Relaxed structures from a DFT study of Y on Si's site in Si (Fd-3m)

They can include metastable forms, forms that only their symmetry keeps from distorting, and reference structures, such as a clean host or a free molecule. Many lattices were held, and may come from another functional. Learned potentials proposed many of the starting structures, and made any amorphous part.

A supercell with the defect (215 Si and 1 Y atoms, net moment 1 μB), relaxed in HSE06:
216
Lattice="16.3327 0 0 0 0 16.3327 0 -16.3327 0" pbc="T T T"
Si 14.335 -2.034 0.643
Si 11.588 -15.657 0.678
Si 6.133 -15.648 0.686
Si 3.434 -12.902 0.685
Si 8.855 -12.933 0.682
Si 14.277 -12.919 0.679
Si 0.68 -10.207 0.682
Si 6.139 -10.199 0.685
Si 11.563 -10.204 0.681
Si 3.407 -7.492 0.682
Si 8.845 -7.482 0.681
Si 14.286 -7.49 0.685
Si 0.646 -4.776 0.705
Si 6.124 -4.759 0.681
Si 11.561 -4.772 0.676
Si 3.401 -2.004 0.693
Si 8.855 -2.04 0.678
Si 0.746 -15.451 0.897
Si 4.77 -14.289 2.045
Si 10.219 -14.298 2.036
Si 2.042 -11.565 2.046
Si 7.493 -11.571 2.042
Si 12.922 -11.562 2.043
Si 4.768 -8.847 2.045
Si 10.204 -8.844 2.042
Si 15.652 -8.848 2.043
Si 2.043 -6.128 2.042
Si 7.486 -6.119 2.043
Si 12.929 -6.123 2.043
Si 4.753 -3.401 2.043
Si 10.215 -3.4 2.041
Si 7.493 -0.682 2.041
Si 12.964 -0.697 2.014
Si 15.605 -14.2 2.135
Si 15.613 -3.402 2.052
Si 2.05 -0.647 2.09
Si 8.855 -15.651 3.4
Si 14.277 -15.656 3.413
Si 3.436 -15.649 3.435
Si 6.131 -12.928 3.405
Si 11.567 -12.932 3.402
Si 3.407 -10.207 3.405
Si 8.848 -10.207 3.404
Si 14.289 -10.205 3.405
Si 0.68 -7.489 3.405
Si 6.127 -7.483 3.403
Si 11.567 -7.484 3.401
Si 3.395 -4.762 3.406
Si 8.852 -4.761 3.401
Si 14.295 -4.78 3.419
Si 0.668 -2.046 3.399
Si 6.126 -2.039 3.4
Si 11.588 -2.033 3.388
Si 0.68 -12.882 3.452
Si 2.043 -14.287 4.77
Si 7.493 -14.291 4.762
Si 12.923 -14.292 4.77
Si 4.767 -11.568 4.765
Si 10.208 -11.569 4.763
Si 15.649 -11.536 4.797
Si 2.045 -8.846 4.765
Si 7.486 -8.846 4.764
Si 12.927 -8.844 4.763
Si 4.765 -6.123 4.762
Si 10.207 -6.124 4.763
Si 15.654 -6.134 4.773
Si 2.036 -3.397 4.763
Si 7.487 -3.404 4.759
Si 12.93 -3.403 4.76
Si 4.786 -0.68 4.785
Si 10.219 -0.683 4.754
Si 15.652 -0.678 4.764
Si 0.68 -15.652 6.126
Si 11.564 -15.652 6.128
Si 6.139 -15.647 6.134
Si 3.407 -12.927 6.127
Si 8.847 -12.928 6.125
Si 14.289 -12.928 6.128
Si 0.686 -10.193 6.142
Si 6.125 -10.206 6.126
Si 11.568 -10.207 6.124
Si 3.406 -7.484 6.123
Si 8.847 -7.485 6.125
Si 14.29 -7.488 6.127
Si 0.68 -4.764 6.124
Si 6.126 -4.764 6.123
Si 11.567 -4.762 6.12
Si 3.404 -2.041 6.125
Si 8.856 -2.041 6.112
Si 14.29 -2.041 6.121
Si 4.767 -14.288 7.487
Si 10.204 -14.291 7.488
Si 15.652 -14.29 7.486
Si 2.045 -11.569 7.489
Si 7.485 -11.568 7.486
Si 12.926 -11.569 7.488
Si 4.763 -8.846 7.487
Si 10.207 -8.847 7.486
Si 15.648 -8.846 7.486
Si 2.043 -6.125 7.482
Si 7.486 -6.125 7.486
Si 12.925 -6.125 7.48
Si 4.765 -3.403 7.484
Si 10.206 -3.405 7.48
Si 15.648 -3.404 7.481
Si 2.044 -0.679 7.484
Si 7.503 -0.68 7.475
Si 12.929 -0.682 7.483
Si 3.406 -15.652 8.842
Si 8.841 -15.652 8.846
Si 14.286 -15.649 8.843
Si 0.681 -12.93 8.846
Si 11.566 -12.931 8.848
Si 8.846 -10.208 8.847
Si 14.29 -10.204 8.843
Si 0.688 -7.503 8.831
Si 6.124 -7.486 8.847
Si 11.569 -7.487 8.845
Si 3.402 -4.765 8.846
Si 8.849 -4.766 8.846
Si 14.286 -4.767 8.838
Si 0.68 -2.043 8.837
Si 6.148 -2.048 8.826
Si 11.563 -2.042 8.84
Si 6.126 -12.929 8.85
Si 3.406 -10.209 8.85
Si 2.043 -14.293 10.208
Si 7.484 -14.29 10.213
Si 12.928 -14.289 10.208
Si 4.763 -11.571 10.211
Si 10.206 -11.569 10.208
Si 15.654 -11.559 10.197
Si 2.042 -8.851 10.21
Si 12.925 -8.852 10.207
Si 7.485 -8.847 10.207
Si 15.638 -6.164 10.168
Si 4.763 -6.124 10.21
Si 10.209 -6.126 10.206
Si 2.032 -3.405 10.204
Si 7.49 -3.404 10.208
Si 12.922 -3.407 10.2
Si 4.801 -0.674 10.172
Si 10.199 -0.682 10.198
Si 15.651 -0.683 10.195
Si 14.293 -12.911 11.549
Si 0.659 -4.806 11.527
Si 3.447 -2.048 11.522
Si 14.26 -2.013 11.55
Si 6.124 -15.653 11.574
Si 11.552 -15.654 11.553
Si 0.645 -15.633 11.561
Si 3.394 -12.928 11.572
Si 8.848 -12.93 11.572
Si 0.68 -10.21 11.571
Si 6.124 -10.209 11.569
Si 11.567 -10.211 11.57
Si 3.401 -7.485 11.569
Si 8.848 -7.486 11.566
Si 14.286 -7.495 11.566
Si 6.127 -4.764 11.569
Si 11.565 -4.764 11.57
Si 8.849 -2.043 11.568
Si 4.752 -14.291 12.933
Si 10.211 -14.29 12.932
Si 15.607 -14.279 12.929
Si 2.034 -11.574 12.938
Si 7.484 -11.572 12.929
Si 12.929 -11.572 12.929
Si 10.205 -8.851 12.928
Si 15.648 -8.852 12.93
Si 4.762 -8.849 12.93
Si 2.032 -6.127 12.93
Si 7.49 -6.126 12.929
Si 12.923 -6.133 12.926
Si 15.561 -3.472 12.862
Si 4.77 -3.401 12.934
Si 10.211 -3.399 12.934
Si 7.491 -0.678 12.929
Si 12.913 -0.651 12.924
Si 2.099 -0.643 12.861
Si 1.288 -2.715 13.624
Si 8.854 -15.654 14.293
Si 14.288 -15.665 14.281
Si 3.4 -15.644 14.33
Si 0.666 -12.939 14.292
Si 6.124 -12.934 14.294
Si 11.578 -12.936 14.298
Si 3.403 -10.209 14.292
Si 8.851 -10.216 14.291
Si 14.289 -10.211 14.292
Si 0.679 -7.496 14.291
Si 6.144 -7.504 14.285
Si 11.563 -7.493 14.29
Si 3.44 -4.804 14.291
Si 8.849 -4.764 14.29
Si 14.261 -4.783 14.321
Si 6.135 -2.043 14.291
Si 11.583 -2.043 14.291
Y 0.014 -0.908 15.345
Si 12.946 -14.304 15.641
Si 2.044 -14.253 15.693
Si 7.492 -14.292 15.652
Si 10.212 -11.573 15.65
Si 15.65 -11.569 15.656
Si 4.784 -11.549 15.653
Si 7.502 -8.852 15.653
Si 2.044 -8.85 15.655
Si 12.928 -8.849 15.652
Si 4.798 -6.158 15.66
Si 10.204 -6.13 15.651
Si 15.651 -6.138 15.651
Si 2.09 -3.466 15.701
Si 7.492 -3.404 15.655
Si 12.929 -3.397 15.684
Si 4.78 -0.681 15.654
Si 10.219 -0.681 15.651
